Relaxed structures from a DFT study of a regular Al-O bond near the interface of amorphous Al2O3 on β-Ga2O3(-201)

They can include metastable forms and reference structures, such as a clean host or a free molecule. Learned potentials proposed many of the starting structures, and made any amorphous part.

A reaction's end (Al48Ga60H2O162), relaxed in HSE06:
272
Lattice="10.5862 0 0 0.3246 10.5813 0 0 0 25.3893" pbc="T T T"
Al 0.463 9.94 0.03
Ga 5.969 8.687 0.119
Ga 3.674 6.661 0.22
Ga 7.833 0.148 0.424
Ga 9.875 2.257 0.353
Ga 1.685 4.24 0.441
O 3.372 4.859 0.821
O 5.445 6.946 0.776
O 7.605 9.081 1.029
O 0.985 2.673 1.08
O 0.397 5.519 1.071
O 4.763 9.956 1.107
O 9.594 0.47 1.178
O 3.883 1.911 1.242
O 6.206 4.019 1.163
O 8.391 6.135 1.167
O 6.652 1.436 1.265
O 2.611 7.694 1.292
O 10.488 8.495 1.317
O 1.846 10.43 1.321
O 8.812 3.387 1.415
Ga 6.451 5.889 2.013
Ga 4.338 3.764 2.082
Ga 2.074 1.604 2.231
Ga 1.037 7.192 2.249
Ga 8.689 8.03 2.183
Ga 3.214 9.28 2.162
Ga 5.066 0.796 2.417
Ga 7.267 2.902 2.481
Ga 9.375 4.95 2.479
Ga 10.842 10.112 2.628
O 4.934 5.316 3.116
O 7.114 7.366 3.142
O 2.758 3.217 3.154
O 3.313 0.389 3.298
O 5.503 2.527 3.335
O 9.892 6.718 3.262
O 7.665 4.639 3.362
O 2.072 6.032 3.428
O 4.286 8.189 3.415
O 1.482 8.835 3.411
O 9.252 9.456 3.446
O 0.62 1.083 3.479
O 6.453 10.257 3.508
O 8.323 1.768 3.6
O 10.52 3.931 3.568
Ga 3.782 6.498 3.952
Ga 5.984 8.538 4.008
Ga 10.005 2.268 4.147
Ga 1.656 4.361 4.065
Ga 7.79 0.106 4.153
Ga 9.759 6.88 5.134
Ga 3.195 0.519 5.156
Ga 5.381 2.646 5.194
Ga 7.563 4.766 5.21
Ga 1.383 8.954 5.251
O 4.896 0.957 5.71
O 7.076 3.081 5.748
O 9.268 5.206 5.723
O 0.855 7.277 5.735
O 3.07 9.43 5.744
O 1.501 4.485 5.929
O 3.675 6.601 5.858
O 5.866 8.702 5.89
O 7.688 0.255 5.993
O 2.067 1.71 5.97
O 9.874 2.389 5.995
O 4.231 3.835 5.951
O 6.417 5.955 5.957
O 8.616 8.051 5.954
O 10.798 10.163 5.988
Ga 4.854 5.382 6.944
Ga 1.904 6.23 6.949
Ga 4.104 8.347 6.933
Ga 0.504 1.136 6.985
Ga 8.107 2.028 7.012
Ga 2.681 3.251 6.973
Ga 10.291 4.142 6.984
Ga 7.055 7.49 6.957
Ga 9.234 9.589 6.986
Ga 6.257 10.482 6.967
O 2.53 7.78 7.94
O 9.313 0.78 7.998
O 6.542 1.448 7.995
O 0.918 2.906 7.988
O 8.727 3.578 8.004
O 3.107 5.029 7.983
O 0.349 5.664 7.992
O 5.276 7.126 7.976
O 7.452 9.229 7.981
O 4.715 9.891 7.965
O 1.546 0.062 8.211
O 3.725 2.187 8.206
O 5.893 4.319 8.213
O 8.088 6.425 8.215
O 10.278 8.521 8.213
Ga 3.243 0.502 8.753
Ga 5.403 2.646 8.786
Ga 7.575 4.766 8.798
Ga 9.781 6.85 8.785
Ga 1.39 8.957 8.76
Ga 0.793 3.049 9.849
Ga 5.17 7.251 9.846
Ga 7.333 9.36 9.844
Ga 9.19 0.902 9.857
Ga 2.984 5.157 9.854
O 0.303 1.361 10.379
O 2.496 3.474 10.383
O 4.676 5.584 10.429
O 6.861 7.679 10.414
O 9.025 9.796 10.378
O 3.123 0.621 10.613
O 8.034 2.102 10.633
O 5.292 2.768 10.65
O 10.223 4.244 10.628
O 4.01 8.431 10.634
O 1.278 9.082 10.617
O 6.178 10.567 10.608
O 7.475 4.893 10.667
O 1.835 6.337 10.673
O 9.675 6.989 10.652
Ga 1.356 0.27 11.574
Ga 6.472 1.526 11.637
Ga 8.66 3.663 11.637
Ga 10.068 8.719 11.634
Ga 4.641 9.981 11.629
Ga 3.534 2.421 11.651
Ga 5.696 4.53 11.713
Ga 0.261 5.767 11.685
Ga 7.885 6.633 11.713
Ga 2.455 7.872 11.673
O 10.639 10.287 12.52
O 1.972 1.847 12.57
O 4.725 1.176 12.714
O 6.919 3.302 12.736
O 4.121 3.966 12.655
O 6.322 6.067 12.699
O 8.516 8.178 12.651
O 2.867 9.625 12.691
O 7.49 0.447 12.838
O 9.673 2.626 12.83
O 9.122 5.434 12.772
O 0.687 7.544 12.785
O 5.687 8.902 12.827
O 1.296 4.694 12.865
O 3.468 6.848 12.96
Ga 9.183 0.921 13.326
Ga 0.806 3.02 13.388
Ga 7.363 9.349 13.423
Ga 2.969 5.154 13.465
Ga 5.169 7.268 13.471
H 0.544 0.937 13.697
H 0.284 1.283 14.289
Al 4.702 1.204 14.519
Al 6.909 3.379 14.535
Al 2.879 9.685 14.474
Al 9.157 5.492 14.594
Al 0.58 7.638 14.603
O 4.54 10.126 14.928
O 6.324 1.758 15.004
O 8.568 3.872 15.083
O 0.204 5.97 15.12
O 9.067 0.948 15.197
O 5.693 4.526 15.218
O 2.192 8.197 15.161
O 1.492 0.163 15.343
O 0.794 2.918 15.252
O 2.903 5.037 15.272
O 8.034 6.671 15.321
O 5.364 7.369 15.315
O 7.297 9.477 15.268
O 3.577 2.296 15.387
O 10.013 8.747 15.425
Al 6.455 6.065 15.926
Al 7.332 0.673 16.122
Al 1.929 1.723 16.071
Al 4.092 3.899 16.112
Al 9.663 2.74 16.247
Al 5.595 9.054 16.174
Al 10.454 10.329 16.269
Al 8.469 8.266 16.423
Al 1.383 5.153 16.455
Al 2.341 8.322 16.965
O 5.669 0.123 17.078
O 0.112 1.357 17.143
O 7.992 2.26 17.08
O 10.499 4.172 17.203
O 6.764 8.073 17.346
O 3.953 9.064 17.251
O 8.739 10.202 17.259
O 2.673 4.168 17.435
O 6.951 5.25 17.399
O 1.521 6.784 17.354
O 1.025 9.43 17.515
O 2.633 1.067 17.628
O 5.113 3.53 17.681
O 9.32 7.192 17.713
Al 4.116 0.138 17.935
Al 6.989 3.408 18.097
Al 1.098 0.421 18.308
Al 8.221 5.947 18.374
Al 3.824 4.113 18.739
Al 0.344 7.436 18.695
Al 7.791 0.539 18.837
Al 10.225 4.112 18.934
O 8.474 4.258 18.991
Al 6.636 8.268 19.12
O 6.63 1.92 19.176
O 10.706 5.752 19.565
O 2.11 7.903 19.643
O 4.388 0.437 19.684
O 4.176 5.56 19.677
O 7.486 6.804 19.73
O 4.928 8.339 19.712
O 7.55 9.629 19.715
O 9.138 0.684 19.91
O 0.464 2.875 19.872
O 10.306 8.58 19.941
O 1.162 0.172 19.977
O 3.491 2.939 20.015
Al 3.614 7.175 20.125
Al 5.222 2.065 20.293
Al 1.939 3.067 20.83
Al 4.418 9.706 20.804
Al 10.525 1.273 20.917
Al 1.233 9.101 20.86
Al 9.063 9.602 20.877
O 5.812 3.717 20.985
Al 0.327 5.823 21.312
Al 5.031 5.297 21.352
Al 7.99 6.493 21.404
O 1.665 4.659 21.676
O 9.242 5.235 21.845
O 4.099 6.863 21.807
O 2.92 9.424 21.776
O 8.648 8.027 21.931
O 10.6 10.238 21.934
O 5.411 1.474 21.987
O 1.567 1.827 21.966
O 0.907 7.319 22.014
O 6.411 6.238 22.084
O 5.546 9.316 22.091
O 9.492 2.207 22.251
O 8.146 10.535 22.337
Al 6.162 0.065 22.757
Al 5.608 3.135 22.773
O 4.289 4.409 22.777
Al 5.487 7.644 22.829
Al 8.889 3.733 22.909
Al 9.263 0.643 23.223
Al 2.647 4.759 23.174
O 7.193 3.696 23.503
Al 3.106 9.41 23.563
Al 1.733 1.72 23.687
Al 0.978 7.371 23.743
Al 8.626 8.299 23.674
O 6.919 7.969 23.993
O 3.051 0.532 24.108
O 2.054 3.41 24.154
O 2.196 6.133 24.22
O 9.864 7.044 24.247
O 4.269 8.159 24.191
O 1.529 8.95 24.271
O 0.237 1.027 24.367
O 5.272 2.416 24.416
O 9.746 4.15 24.418
O 9.417 9.727 24.412
O 6.192 10.497 24.508
O 8.26 1.669 24.688
Al 4.489 0.971 25.149
Al 6.82 2.874 25.154
Al 9.583 5.66 25.302

A reaction's end (Al48Ga60H2O162), relaxed in HSE06:
272
Lattice="10.5862 0 0 0.3246 10.5813 0 0 0 25.3893" pbc="T T T"
Al 0.461 9.941 0.028
Ga 5.965 8.698 0.12
Ga 3.668 6.667 0.216
Ga 7.834 0.156 0.426
Ga 9.873 2.26 0.354
Ga 1.681 4.241 0.444
O 3.37 4.862 0.813
O 5.441 6.953 0.767
O 7.606 9.086 1.022
O 0.982 2.674 1.079
O 0.394 5.521 1.071
O 4.76 9.962 1.104
O 9.593 0.475 1.175
O 3.88 1.915 1.24
O 6.205 4.025 1.161
O 8.389 6.141 1.167
O 6.651 1.444 1.261
O 2.608 7.699 1.29
O 10.487 8.5 1.315
O 1.845 10.433 1.318
O 8.814 3.393 1.415
Ga 6.45 5.898 2.008
Ga 4.338 3.772 2.08
Ga 2.074 1.609 2.232
Ga 8.689 8.036 2.182
Ga 3.213 9.284 2.163
Ga 1.038 7.198 2.251
Ga 5.066 0.803 2.416
Ga 7.27 2.91 2.482
Ga 9.379 4.955 2.479
Ga 10.844 10.117 2.628
O 4.934 5.325 3.108
O 7.113 7.374 3.135
O 2.758 3.224 3.15
O 3.315 0.395 3.298
O 5.505 2.534 3.333
O 9.895 6.723 3.262
O 7.67 4.644 3.362
O 2.075 6.037 3.427
O 4.29 8.194 3.412
O 1.484 8.84 3.411
O 9.252 9.462 3.442
O 0.621 1.088 3.478
O 6.457 10.264 3.502
O 8.326 1.773 3.598
O 10.524 3.935 3.568
Ga 3.785 6.505 3.953
Ga 5.987 8.545 4.008
Ga 1.66 4.366 4.069
Ga 7.793 0.111 4.154
Ga 10.008 2.273 4.15
Ga 9.77 6.88 5.137
Ga 3.206 0.523 5.157
Ga 5.391 2.65 5.195
Ga 7.577 4.767 5.212
Ga 1.393 8.957 5.254
O 4.909 0.96 5.707
O 7.088 3.082 5.747
O 9.281 5.206 5.725
O 0.866 7.279 5.736
O 3.082 9.432 5.74
O 4.242 3.842 5.946
O 1.51 4.49 5.933
O 3.685 6.608 5.858
O 5.881 8.707 5.889
O 7.699 0.257 5.993
O 2.077 1.715 5.969
O 9.884 2.391 5.998
O 6.43 5.959 5.951
O 8.629 8.054 5.955
O 10.808 10.166 5.988
Ga 4.868 5.386 6.939
Ga 4.114 8.353 6.936
Ga 0.515 1.139 6.987
Ga 8.12 2.03 7.015
Ga 2.692 3.257 6.973
Ga 10.304 4.146 6.993
Ga 1.914 6.237 6.956
Ga 7.07 7.491 6.955
Ga 9.247 9.591 6.989
Ga 6.271 10.485 6.969
O 2.536 7.789 7.944
O 9.323 0.779 8.002
O 6.555 1.452 7.994
O 0.932 2.908 7.993
O 8.741 3.578 8.008
O 3.123 5.039 7.982
O 0.361 5.668 8.001
O 5.296 7.129 7.966
O 7.472 9.232 7.987
O 4.727 9.898 7.957
O 1.559 0.061 8.206
O 3.742 2.192 8.197
O 5.91 4.325 8.21
O 8.105 6.424 8.214
O 10.289 8.525 8.223
Ga 3.254 0.509 8.746
Ga 5.417 2.652 8.783
Ga 7.592 4.766 8.804
Ga 9.793 6.854 8.798
Ga 1.399 8.966 8.777
Ga 5.209 7.244 9.833
Ga 9.216 0.902 9.863
Ga 0.822 3.039 9.86
Ga 3.007 5.167 9.853
Ga 7.373 9.357 9.853
O 0.329 1.348 10.372
O 2.528 3.481 10.368
O 4.702 5.586 10.426
O 6.899 7.673 10.406
O 9.061 9.798 10.408
O 3.15 0.628 10.6
O 5.322 2.771 10.648
O 4.033 8.424 10.583
O 1.28 9.091 10.639
O 6.212 10.571 10.596
O 8.065 2.097 10.651
O 10.253 4.225 10.655
O 7.504 4.884 10.671
O 1.856 6.339 10.686
O 9.696 6.986 10.667
Ga 1.376 0.288 11.617
Ga 6.492 1.522 11.645
Ga 3.556 2.424 11.64
Ga 4.669 9.97 11.582
Ga 8.692 3.647 11.659
Ga 5.726 4.525 11.705
Ga 0.283 5.766 11.698
Ga 7.92 6.635 11.712
Ga 2.492 7.877 11.655
Ga 10.102 8.743 11.677
O 1.966 1.87 12.518
O 4.141 3.977 12.648
O 2.944 9.588 12.627
O 10.695 10.333 12.594
O 4.727 1.181 12.703
O 6.95 3.294 12.738
O 6.357 6.055 12.696
O 8.541 8.182 12.673
O 7.507 0.431 12.839
O 9.145 5.419 12.774
O 0.69 7.564 12.811
O 5.725 8.871 12.772
O 9.721 2.582 12.867
O 1.317 4.692 12.88
O 3.489 6.863 12.968
Ga 9.186 0.913 13.373
Ga 0.843 2.999 13.392
Ga 7.364 9.345 13.444
Ga 2.989 5.162 13.465
Ga 5.204 7.255 13.459
Al 3.063 9.678 14.391
Al 4.679 1.219 14.509
Al 6.92 3.368 14.537
Al 9.176 5.476 14.589
Al 0.559 7.671 14.629
H 0.36 10.185 14.765
O 2.042 0.542 14.919
O 4.72 10.068 14.881
H 0.677 0.016 14.954
O 6.308 1.761 14.989
O 8.581 3.867 15.068
O 0.214 5.982 15.119
O 2.156 8.342 15.148
O 8.967 0.996 15.213
O 0.791 2.921 15.228
O 5.719 4.541 15.214
O 2.926 5.104 15.282
O 8.022 6.627 15.319
O 5.372 7.36 15.312
O 7.32 9.441 15.295
O 3.702 2.431 15.395
O 9.912 8.65 15.522
Al 6.449 6.051 15.928
Al 2.067 1.866 15.995
Al 7.272 0.72 16.147
Al 4.144 3.99 16.121
Al 9.65 2.727 16.215
Al 5.624 9.058 16.17
Al 1.376 5.18 16.443
Al 8.409 8.147 16.405
Al 10.235 10.31 16.365
Al 2.322 8.372 16.951
O 5.663 0.142 17.092
O 0.065 1.337 17.067
O 7.953 2.314 17.072
O 10.497 4.17 17.188
O 3.939 9.103 17.227
O 1.497 6.83 17.329
O 8.662 10.269 17.32
O 2.658 4.194 17.425
O 6.933 5.263 17.418
O 6.747 8.059 17.361
O 1.034 9.524 17.412
O 2.632 1.125 17.573
O 5.104 3.584 17.704
O 9.29 7.154 17.742
Al 4.098 0.166 17.917
Al 6.971 3.428 18.108
Al 1.094 0.489 18.238
Al 8.19 5.936 18.414
Al 3.794 4.135 18.743
Al 0.322 7.399 18.706
Al 7.735 0.551 18.877
Al 10.214 4.108 18.914
O 8.464 4.259 19.011
Al 6.613 8.268 19.133
O 6.596 1.939 19.184
O 10.713 5.737 19.568
O 2.087 7.921 19.616
O 4.356 0.457 19.671
O 4.138 5.577 19.686
O 4.901 8.353 19.704
O 7.512 9.63 19.743
O 7.452 6.805 19.755
O 1.13 0.196 19.912
O 9.095 0.694 19.928
O 0.449 2.872 19.855
O 10.289 8.591 19.91
O 3.467 2.951 20.01
Al 3.586 7.194 20.129
Al 5.189 2.087 20.295
Al 1.917 3.066 20.826
Al 1.218 9.134 20.817
Al 4.405 9.724 20.793
Al 10.504 1.278 20.897
Al 9.046 9.604 20.878
O 5.786 3.735 20.987
Al 0.309 5.811 21.319
Al 5.005 5.314 21.359
Al 7.968 6.496 21.425
O 1.645 4.649 21.681
O 2.898 9.44 21.75
O 9.222 5.236 21.846
O 4.081 6.884 21.806
O 8.644 8.03 21.931
O 10.597 10.241 21.911
O 5.397 1.485 21.982
O 1.554 1.817 21.953
O 0.893 7.308 22.002
O 6.388 6.245 22.101
O 5.525 9.331 22.086
O 9.485 2.21 22.247
O 8.138 10.535 22.344
Al 6.15 0.074 22.754
Al 5.593 3.146 22.774
O 4.272 4.421 22.782
Al 5.471 7.66 22.833
Al 8.877 3.732 22.912
Al 9.26 0.647 23.22
Al 2.628 4.759 23.178
O 7.181 3.698 23.501
Al 3.092 9.415 23.544
Al 1.723 1.721 23.677
Al 0.966 7.374 23.731
Al 8.619 8.31 23.676
O 6.909 7.987 23.986
O 3.043 0.535 24.096
O 2.042 3.407 24.153
O 2.181 6.137 24.217
O 9.854 7.05 24.244
O 4.254 8.168 24.184
O 1.52 8.954 24.257
O 0.231 1.029 24.361
O 5.26 2.422 24.414
O 9.739 4.156 24.414
O 9.418 9.733 24.407
O 6.18 10.506 24.504
O 8.257 1.675 24.685
Al 4.476 0.974 25.146
Al 6.81 2.874 25.155
Al 9.579 5.665 25.301
